Relaxed structures from a DFT study of CoCp(CO)2 adsorbed on Co/Si-terminated CoSi(100) precovered with 20.5 Co per nm²

They can include metastable forms and reference structures, such as a clean host or a free molecule. Learned potentials proposed many of the starting structures, and made any amorphous part.

A slab (C7Co97H5O2Si64, net moment 51.5 μB), relaxed in rev-vdW-DF2 with the first 64 atoms held:
175
Lattice="12.4992 0 0 0 12.4992 0 0 0 25" pbc="T T F"
Co 0 2.219 6
Co 6.25 2.219 6
Co 3.125 5.344 6
Co 9.374 5.344 6
Co 0 8.469 6
Co 6.25 8.469 6
Co 3.125 11.594 6
Co 9.374 11.594 6
Si 0.983 0 6.055
Si 7.232 0 6.055
Si 4.107 3.125 6.055
Si 10.357 3.125 6.055
Si 0.983 6.25 6.055
Si 7.232 6.25 6.055
Si 4.107 9.374 6.055
Si 10.357 9.374 6.055
Si 4.687 0.58 6.874
Si 10.937 0.58 6.874
Co 2.468 1.562 6.929
Co 8.718 1.562 6.929
Si 1.562 3.704 6.874
Si 7.812 3.704 6.874
Co 5.593 4.687 6.929
Co 11.842 4.687 6.929
Si 4.687 6.829 6.874
Si 10.937 6.829 6.874
Co 2.468 7.812 6.929
Co 8.718 7.812 6.929
Si 1.562 9.954 6.874
Si 7.812 9.954 6.874
Co 5.593 10.937 6.929
Co 11.842 10.937 6.929
Co 4.687 2.468 8.21
Co 10.937 2.468 8.21
Co 1.562 5.593 8.21
Co 7.812 5.593 8.21
Co 4.687 8.718 8.21
Co 10.937 8.718 8.21
Co 1.562 11.842 8.21
Co 7.812 11.842 8.21
Si 0.58 1.562 8.264
Si 6.829 1.562 8.264
Si 3.704 4.687 8.264
Si 9.954 4.687 8.264
Si 0.58 7.812 8.264
Si 6.829 7.812 8.264
Si 3.704 10.937 8.264
Si 9.954 10.937 8.264
Co 5.344 0 9.139
Co 11.594 0 9.139
Si 3.125 0.983 9.084
Si 9.374 0.983 9.084
Co 2.219 3.125 9.139
Co 8.469 3.125 9.139
Si 0 4.107 9.084
Si 6.25 4.107 9.084
Co 5.344 6.25 9.139
Co 11.594 6.25 9.139
Si 3.125 7.232 9.084
Si 9.374 7.232 9.084
Co 2.219 9.374 9.139
Co 8.469 9.374 9.139
Si 0 10.357 9.084
Si 6.25 10.357 9.084
Co 6.253 2.222 10.426
Co 12.488 2.215 10.42
Co 3.13 5.342 10.427
Co 9.373 5.337 10.428
Co 0.013 8.464 10.421
Co 6.253 8.456 10.42
Co 3.137 11.593 10.421
Co 9.381 11.587 10.412
Si 7.24 0.003 10.466
Si 4.116 3.129 10.486
Si 10.35 3.125 10.481
Si 0.99 6.25 10.475
Si 7.237 6.235 10.481
Si 4.122 9.374 10.472
Si 10.371 9.366 10.459
Si 0.993 12.498 10.461
Si 4.685 0.574 11.307
Si 10.91 0.573 11.299
Co 2.481 1.556 11.338
Si 1.54 3.707 11.285
Si 7.794 3.688 11.326
Co 11.838 4.682 11.348
Si 4.681 6.819 11.305
Si 10.928 6.816 11.294
Co 2.486 7.813 11.343
Co 8.732 7.803 11.338
Si 1.564 9.948 11.295
Si 7.791 9.934 11.296
Co 5.61 10.931 11.348
Co 11.866 10.93 11.331
Co 8.72 1.552 11.356
Co 5.598 4.681 11.377
Co 4.713 2.459 12.625
Co 10.912 2.459 12.62
Co 1.58 5.599 12.609
Co 7.825 5.583 12.625
Co 4.731 8.723 12.608
Co 10.981 8.715 12.587
Si 9.987 10.872 12.648
Co 1.587 11.841 12.594
Co 7.857 11.817 12.565
Si 0.577 1.505 12.654
Si 6.862 1.496 12.735
Si 3.72 4.64 12.747
Si 9.963 4.619 12.749
Si 0.619 7.772 12.707
Si 6.861 7.76 12.69
Si 3.752 10.897 12.693
Co 5.278 0.033 13.533
Co 2.113 3.122 13.457
Co 8.377 3.108 13.541
Co 5.292 6.258 13.523
Co 11.548 6.255 13.497
Si 3.168 7.302 13.543
Si 9.412 7.294 13.525
Co 2.195 9.403 13.517
Co 8.422 9.388 13.508
Si 0.04 10.414 13.547
Co 11.544 12.495 13.491
Si 3.109 1.024 13.562
Si -0.001 4.153 13.562
Si 6.279 10.432 13.648
Si 9.397 1.028 13.67
Si 6.275 4.177 13.651
Co 0.004 2.192 14.715
Co 6.281 2.263 14.849
Co 3.189 5.452 14.847
Co 9.458 5.459 14.81
Co 6.389 8.443 14.788
Co 0.115 8.529 14.806
Co 9.53 11.484 14.752
Co 3.172 11.556 14.766
Co 3.977 3.159 14.916
Co 7.361 12.375 14.862
Co 10.268 3.079 15.04
Co 7.142 6.157 15.044
Co 0.929 6.266 14.986
Co 10.337 9.267 14.972
Co 4.168 9.365 14.999
Co 0.931 12.429 14.993
Co 2.176 1.734 15.594
Co 1.521 3.974 15.611
Co 11.734 4.779 15.639
Co 8.656 7.816 15.6
Co 2.418 7.916 15.618
Co 11.764 10.952 15.631
Co 10.926 0.745 15.688
Co 4.385 0.907 15.654
Co 4.727 7.06 15.717
Co 11.015 7.052 15.703
Co 1.602 10.158 15.738
Co 5.428 11.202 15.717
Co 8.5 1.654 15.764
Co 7.901 4.008 15.794
Co 5.433 4.746 15.813
Co 7.831 10.121 15.754
C 5.248 2.388 16.54
Co 6.37 0.725 16.742
C 10.458 3.645 16.995
C 6.876 11.446 17.005
C 10.189 2.18 17.131
O 5.157 3.375 17.317
H 11.425 4.011 17.44
C 9.198 4.326 17.4
H 11.019 1.504 17.481
C 8.842 2.02 17.705
H 9.182 5.367 17.724
O 7.596 10.701 17.683
C 8.254 3.343 17.819
H 8.588 1.18 18.359
H 7.334 3.552 18.364

A slab (C7Co97H5O2Si64, net moment 50.8 μB), relaxed in rev-vdW-DF2 with the first 64 atoms held:
175
Lattice="12.4992 0 0 0 12.4992 0 0 0 25" pbc="T T F"
Co 0 2.219 6
Co 6.25 2.219 6
Co 3.125 5.344 6
Co 9.374 5.344 6
Co 0 8.469 6
Co 6.25 8.469 6
Co 3.125 11.594 6
Co 9.374 11.594 6
Si 0.983 0 6.055
Si 7.232 0 6.055
Si 4.107 3.125 6.055
Si 10.357 3.125 6.055
Si 0.983 6.25 6.055
Si 7.232 6.25 6.055
Si 4.107 9.374 6.055
Si 10.357 9.374 6.055
Si 4.687 0.58 6.874
Si 10.937 0.58 6.874
Co 2.468 1.562 6.929
Co 8.718 1.562 6.929
Si 1.562 3.704 6.874
Si 7.812 3.704 6.874
Co 5.593 4.687 6.929
Co 11.842 4.687 6.929
Si 4.687 6.829 6.874
Si 10.937 6.829 6.874
Co 2.468 7.812 6.929
Co 8.718 7.812 6.929
Si 1.562 9.954 6.874
Si 7.812 9.954 6.874
Co 5.593 10.937 6.929
Co 11.842 10.937 6.929
Co 4.687 2.468 8.21
Co 10.937 2.468 8.21
Co 1.562 5.593 8.21
Co 7.812 5.593 8.21
Co 4.687 8.718 8.21
Co 10.937 8.718 8.21
Co 1.562 11.842 8.21
Co 7.812 11.842 8.21
Si 0.58 1.562 8.264
Si 6.829 1.562 8.264
Si 3.704 4.687 8.264
Si 9.954 4.687 8.264
Si 0.58 7.812 8.264
Si 6.829 7.812 8.264
Si 3.704 10.937 8.264
Si 9.954 10.937 8.264
Co 5.344 0 9.139
Co 11.594 0 9.139
Si 3.125 0.983 9.084
Si 9.374 0.983 9.084
Co 2.219 3.125 9.139
Co 8.469 3.125 9.139
Si 0 4.107 9.084
Si 6.25 4.107 9.084
Co 5.344 6.25 9.139
Co 11.594 6.25 9.139
Si 3.125 7.232 9.084
Si 9.374 7.232 9.084
Co 2.219 9.374 9.139
Co 8.469 9.374 9.139
Si 0 10.357 9.084
Si 6.25 10.357 9.084
Co 0.005 2.221 10.424
Co 6.252 2.21 10.422
Co 3.13 5.34 10.412
Co 9.382 5.345 10.428
Co 0.006 8.462 10.427
Co 6.248 8.459 10.425
Co 3.126 11.589 10.42
Co 9.377 11.587 10.42
Si 0.991 0.004 10.474
Si 4.119 3.11 10.467
Si 10.365 3.134 10.479
Si 7.24 6.246 10.48
Si 0.991 6.255 10.471
Si 4.11 9.365 10.476
Si 10.365 9.369 10.474
Si 7.238 12.493 10.466
Si 4.667 0.569 11.302
Si 10.925 0.584 11.288
Co 8.73 1.557 11.336
Si 1.55 3.692 11.303
Si 7.805 3.7 11.295
Co 5.625 4.674 11.333
Si 4.669 6.817 11.307
Si 10.93 6.82 11.312
Si 1.546 9.947 11.299
Si 7.798 9.94 11.291
Co 5.6 10.922 11.341
Co 11.848 10.938 11.339
Co 2.478 1.558 11.355
Co 11.851 4.688 11.364
Co 2.48 7.81 11.36
Co 8.726 7.803 11.353
Co 4.701 2.458 12.617
Co 10.958 2.471 12.612
Si 3.738 4.613 12.612
Co 1.595 5.589 12.586
Co 7.831 5.58 12.623
Co 4.694 8.707 12.62
Co 10.962 8.713 12.617
Co 1.587 11.846 12.604
Co 7.825 11.829 12.595
Si 0.616 1.534 12.721
Si 6.846 1.498 12.67
Si 9.983 4.647 12.747
Si 0.61 7.742 12.725
Si 6.84 7.749 12.712
Si 3.723 10.887 12.69
Si 9.969 10.884 12.695
Co 11.52 0.025 13.483
Si 9.39 1.026 13.549
Co 2.197 3.145 13.527
Co 8.402 3.121 13.484
Co 5.286 6.231 13.496
Co 11.522 6.263 13.547
Co 2.146 9.4 13.514
Co 8.396 9.368 13.497
Co 5.295 12.483 13.493
Si 3.166 1.062 13.637
Si 6.246 4.148 13.607
Si 0.078 4.182 13.586
Si 9.405 7.275 13.563
Si 0.008 10.428 13.551
Si 6.271 10.375 13.552
Si 3.131 7.307 13.667
Co 6.329 2.176 14.748
Co 3.2 5.276 14.66
Co 0.052 2.26 14.796
Co 0.067 8.527 14.773
Co 6.298 8.455 14.822
Co 3.211 11.609 14.78
Co 9.434 11.61 14.789
Co 9.437 5.407 14.859
Co 10.269 3.091 14.986
Co 0.963 6.167 15.027
Co 7.124 6.193 15.021
Co 10.289 9.326 14.976
Co 4.056 9.357 14.972
Co 7.182 12.413 14.979
Co 0.915 12.464 14.951
Co 4.068 2.992 15.117
Co 8.581 1.615 15.614
Co 11.715 4.702 15.613
Co 8.602 7.849 15.624
Co 5.523 10.937 15.636
Co 11.665 11.052 15.606
Co 4.749 0.707 15.709
Co 10.919 0.822 15.673
Co 2.231 1.582 15.724
Co 7.804 3.898 15.653
Co 5.425 4.776 15.687
Co 4.538 7.062 15.702
Co 7.832 10.133 15.696
Co 1.515 10.308 15.674
Co 1.589 3.918 15.818
Co 10.912 7.07 15.832
Co 2.244 8.068 15.789
C 0.532 7.442 16.385
Co 2.593 5.953 16.787
C 4.242 3.506 17.1
C 4.117 2.038 17.197
C 3.484 7.657 17.241
O 12.248 7.404 17.361
H 4.992 1.42 17.536
H 5.157 3.973 17.541
C 2.902 4.084 17.467
C 2.759 1.713 17.633
C 2.002 2.944 17.69
H 2.498 0.796 18.163
H 1.049 3.022 18.215
H 2.904 4.902 18.274
O 3.76 8.139 18.299

A slab (C7Co97H5O2Si64, net moment 50.9 μB), relaxed in rev-vdW-DF2 with the first 64 atoms held:
175
Lattice="12.4992 0 0 0 12.4992 0 0 0 25" pbc="T T F"
Co 0 2.219 6
Co 6.25 2.219 6
Co 3.125 5.344 6
Co 9.374 5.344 6
Co 0 8.469 6
Co 6.25 8.469 6
Co 3.125 11.594 6
Co 9.374 11.594 6
Si 0.983 0 6.055
Si 7.232 0 6.055
Si 4.107 3.125 6.055
Si 10.357 3.125 6.055
Si 0.983 6.25 6.055
Si 7.232 6.25 6.055
Si 4.107 9.374 6.055
Si 10.357 9.374 6.055
Si 4.687 0.58 6.874
Si 10.937 0.58 6.874
Co 2.468 1.562 6.929
Co 8.718 1.562 6.929
Si 1.562 3.704 6.874
Si 7.812 3.704 6.874
Co 5.593 4.687 6.929
Co 11.842 4.687 6.929
Si 4.687 6.829 6.874
Si 10.937 6.829 6.874
Co 2.468 7.812 6.929
Co 8.718 7.812 6.929
Si 1.562 9.954 6.874
Si 7.812 9.954 6.874
Co 5.593 10.937 6.929
Co 11.842 10.937 6.929
Co 4.687 2.468 8.21
Co 10.937 2.468 8.21
Co 1.562 5.593 8.21
Co 7.812 5.593 8.21
Co 4.687 8.718 8.21
Co 10.937 8.718 8.21
Co 1.562 11.842 8.21
Co 7.812 11.842 8.21
Si 0.58 1.562 8.264
Si 6.829 1.562 8.264
Si 3.704 4.687 8.264
Si 9.954 4.687 8.264
Si 0.58 7.812 8.264
Si 6.829 7.812 8.264
Si 3.704 10.937 8.264
Si 9.954 10.937 8.264
Co 5.344 0 9.139
Co 11.594 0 9.139
Si 3.125 0.983 9.084
Si 9.374 0.983 9.084
Co 2.219 3.125 9.139
Co 8.469 3.125 9.139
Si 0 4.107 9.084
Si 6.25 4.107 9.084
Co 5.344 6.25 9.139
Co 11.594 6.25 9.139
Si 3.125 7.232 9.084
Si 9.374 7.232 9.084
Co 2.219 9.374 9.139
Co 8.469 9.374 9.139
Si 0 10.357 9.084
Si 6.25 10.357 9.084
Co 0.005 2.221 10.424
Co 6.252 2.21 10.422
Co 3.13 5.34 10.412
Co 9.383 5.345 10.428
Co 0.006 8.463 10.427
Co 6.249 8.459 10.425
Co 3.126 11.589 10.42
Co 9.377 11.587 10.42
Si 0.991 0.004 10.474
Si 4.119 3.11 10.467
Si 10.365 3.135 10.479
Si 7.241 6.246 10.479
Si 0.991 6.255 10.471
Si 4.11 9.365 10.476
Si 10.365 9.369 10.474
Si 7.238 12.493 10.466
Si 4.668 0.569 11.302
Si 10.925 0.584 11.288
Co 8.73 1.557 11.336
Si 1.551 3.692 11.303
Si 7.805 3.7 11.295
Co 5.626 4.674 11.333
Si 4.67 6.817 11.307
Si 10.93 6.82 11.312
Si 1.546 9.947 11.3
Si 7.798 9.94 11.291
Co 5.6 10.923 11.341
Co 11.848 10.938 11.339
Co 2.479 1.558 11.356
Co 11.851 4.689 11.364
Co 2.48 7.81 11.36
Co 8.727 7.803 11.353
Co 4.701 2.458 12.617
Co 10.959 2.472 12.612
Si 3.739 4.613 12.612
Co 1.596 5.59 12.585
Co 7.832 5.58 12.622
Co 4.694 8.708 12.62
Co 10.963 8.714 12.617
Co 1.588 11.847 12.604
Co 7.826 11.829 12.595
Si 0.617 1.535 12.722
Si 6.846 1.498 12.67
Si 9.984 4.647 12.746
Si 0.611 7.743 12.726
Si 6.84 7.75 12.712
Si 3.724 10.887 12.691
Si 9.97 10.884 12.695
Co 11.521 0.025 13.484
Si 9.391 1.027 13.549
Co 2.198 3.146 13.527
Co 8.403 3.121 13.484
Co 5.287 6.231 13.495
Co 11.522 6.264 13.546
Co 2.147 9.4 13.515
Co 8.397 9.369 13.498
Co 5.296 12.483 13.493
Si 3.166 1.063 13.638
Si 6.247 4.149 13.606
Si 0.079 4.182 13.585
Si 9.406 7.276 13.563
Si 0.009 10.429 13.552
Si 6.271 10.376 13.553
Si 3.133 7.308 13.667
Co 6.331 2.177 14.747
Co 3.201 5.277 14.658
Co 0.053 2.261 14.796
Co 0.068 8.527 14.774
Co 6.299 8.456 14.822
Co 3.212 11.61 14.781
Co 9.436 11.61 14.79
Co 9.439 5.408 14.858
Co 10.27 3.092 14.986
Co 0.965 6.169 15.025
Co 7.127 6.194 15.02
Co 10.29 9.326 14.976
Co 4.057 9.358 14.974
Co 7.183 12.414 14.978
Co 0.916 12.466 14.952
Co 4.072 2.994 15.115
Co 8.583 1.615 15.614
Co 11.718 4.702 15.612
Co 8.604 7.851 15.625
Co 5.524 10.939 15.636
Co 11.667 11.054 15.606
Co 4.751 0.709 15.71
Co 10.92 0.822 15.673
Co 2.234 1.584 15.727
Co 7.806 3.898 15.653
Co 5.427 4.778 15.684
Co 4.539 7.064 15.702
Co 7.833 10.134 15.697
Co 1.516 10.31 15.674
Co 1.591 3.919 15.818
Co 10.913 7.071 15.833
Co 2.245 8.071 15.789
C 0.538 7.44 16.387
Co 2.593 5.955 16.785
C 4.248 3.513 17.096
C 4.13 2.045 17.197
C 3.49 7.657 17.242
O 12.248 7.398 17.36
H 5.009 1.434 17.537
H 5.161 3.985 17.537
C 2.906 4.086 17.463
C 2.775 1.714 17.634
C 2.011 2.941 17.689
H 2.518 0.797 18.167
H 1.058 3.015 18.214
H 2.904 4.903 18.27
O 3.762 8.141 18.299

A slab (C7Co97H5O2Si64, net moment 51.5 μB), relaxed in rev-vdW-DF2 with the first 64 atoms held:
175
Lattice="12.4992 0 0 0 12.4992 0 0 0 25" pbc="T T F"
Co 0 2.219 6
Co 6.25 2.219 6
Co 3.125 5.344 6
Co 9.374 5.344 6
Co 0 8.469 6
Co 6.25 8.469 6
Co 3.125 11.594 6
Co 9.374 11.594 6
Si 0.983 0 6.055
Si 7.232 0 6.055
Si 4.107 3.125 6.055
Si 10.357 3.125 6.055
Si 0.983 6.25 6.055
Si 7.232 6.25 6.055
Si 4.107 9.374 6.055
Si 10.357 9.374 6.055
Si 4.687 0.58 6.874
Si 10.937 0.58 6.874
Co 2.468 1.562 6.929
Co 8.718 1.562 6.929
Si 1.562 3.704 6.874
Si 7.812 3.704 6.874
Co 5.593 4.687 6.929
Co 11.842 4.687 6.929
Si 4.687 6.829 6.874
Si 10.937 6.829 6.874
Co 2.468 7.812 6.929
Co 8.718 7.812 6.929
Si 1.562 9.954 6.874
Si 7.812 9.954 6.874
Co 5.593 10.937 6.929
Co 11.842 10.937 6.929
Co 4.687 2.468 8.21
Co 10.937 2.468 8.21
Co 1.562 5.593 8.21
Co 7.812 5.593 8.21
Co 4.687 8.718 8.21
Co 10.937 8.718 8.21
Co 1.562 11.842 8.21
Co 7.812 11.842 8.21
Si 0.58 1.562 8.264
Si 6.829 1.562 8.264
Si 3.704 4.687 8.264
Si 9.954 4.687 8.264
Si 0.58 7.812 8.264
Si 6.829 7.812 8.264
Si 3.704 10.937 8.264
Si 9.954 10.937 8.264
Co 5.344 0 9.139
Co 11.594 0 9.139
Si 3.125 0.983 9.084
Si 9.374 0.983 9.084
Co 2.219 3.125 9.139
Co 8.469 3.125 9.139
Si 0 4.107 9.084
Si 6.25 4.107 9.084
Co 5.344 6.25 9.139
Co 11.594 6.25 9.139
Si 3.125 7.232 9.084
Si 9.374 7.232 9.084
Co 2.219 9.374 9.139
Co 8.469 9.374 9.139
Si 0 10.357 9.084
Si 6.25 10.357 9.084
Co 0.009 2.218 10.425
Co 6.247 2.215 10.42
Co 3.129 5.341 10.428
Co 9.37 5.337 10.426
Co 0.002 8.464 10.423
Co 6.253 8.46 10.424
Co 3.127 11.592 10.422
Co 9.385 11.587 10.419
Si 0.994 0.007 10.476
Si 4.114 3.127 10.488
Si 10.365 3.121 10.472
Si 0.988 6.249 10.475
Si 7.234 6.243 10.48
Si 4.113 9.371 10.469
Si 10.364 9.37 10.473
Si 7.245 12.492 10.454
Si 4.661 0.578 11.296
Si 10.933 0.574 11.297
Co 8.744 1.554 11.333
Si 1.559 3.699 11.307
Si 7.792 3.696 11.306
Co 11.848 4.678 11.343
Si 4.674 6.817 11.305
Si 10.919 6.822 11.293
Co 2.472 7.81 11.347
Si 7.803 9.937 11.293
Si 1.55 9.952 11.291
Co 5.601 10.934 11.334
Co 11.857 10.934 11.338
Co 2.484 1.565 11.363
Co 5.605 4.678 11.367
Co 8.725 7.803 11.35
Si 6.86 1.494 12.619
Co 4.696 2.45 12.636
Co 10.954 2.459 12.612
Co 1.575 5.594 12.61
Co 7.819 5.582 12.624
Co 4.702 8.718 12.599
Co 10.95 8.713 12.609
Co 1.596 11.846 12.608
Co 7.849 11.833 12.578
Si 0.615 1.52 12.708
Si 3.738 4.631 12.727
Si 9.967 4.625 12.698
Si 6.852 7.743 12.718
Si 0.593 7.764 12.716
Si 3.73 10.899 12.7
Si 9.986 10.888 12.69
Co 5.288 0.02 13.496
Co 11.545 0.016 13.506
Co 2.177 3.143 13.534
Co 8.416 3.121 13.513
Co 11.522 6.243 13.482
Co 5.266 6.262 13.518
Co 2.152 9.388 13.494
Co 8.42 9.375 13.511
Si 0.03 10.418 13.544
Si 6.282 10.417 13.522
Si 9.395 1.025 13.59
Si 0.026 4.139 13.551
Si 3.14 7.28 13.563
Si 9.389 7.28 13.585
Si 3.149 1.065 13.683
Si 6.296 4.201 13.689
Co 6.344 2.175 14.655
Co 0.045 2.212 14.798
Co 9.418 5.336 14.767
Co 3.174 5.368 14.807
Co 0.057 8.54 14.815
Co 6.31 8.552 14.769
Co 3.236 11.598 14.804
Co 9.477 11.577 14.796
Co 7.219 12.384 14.934
Co 10.277 3.04 15.019
Co 0.896 6.245 14.98
Co 7.149 6.214 15.008
Co 4.038 9.334 14.964
Co 10.298 9.316 15.004
Co 0.977 12.45 14.982
Co 4.08 3.079 15.101
Co 11.687 4.752 15.589
Co 2.332 7.889 15.628
Co 5.5 10.963 15.596
Co 11.754 11.004 15.616
Co 4.813 0.745 15.749
Co 10.913 0.782 15.697
Co 8.528 1.601 15.67
Co 1.472 4 15.663
Co 5.337 4.844 15.748
Co 10.97 7.025 15.666
Co 4.633 7.136 15.71
Co 8.597 7.891 15.67
Co 1.59 10.178 15.702
Co 7.831 10.159 15.713
Co 2.222 1.695 15.774
Co 7.863 3.849 15.789
C 4.024 2.191 16.836
Co 5.875 2.635 16.91
C 7.546 6.399 16.957
C 6.067 6.242 17.142
C 8.151 5.105 17.345
H 8.005 7.331 17.412
H 5.491 7.115 17.54
O 3.084 2.075 17.642
C 5.821 4.907 17.734
H 9.178 5.059 17.713
C 6.474 1.347 17.935
C 7.114 4.228 17.883
H 4.975 4.738 18.405
O 6.838 0.548 18.694
H 7.354 3.586 18.73
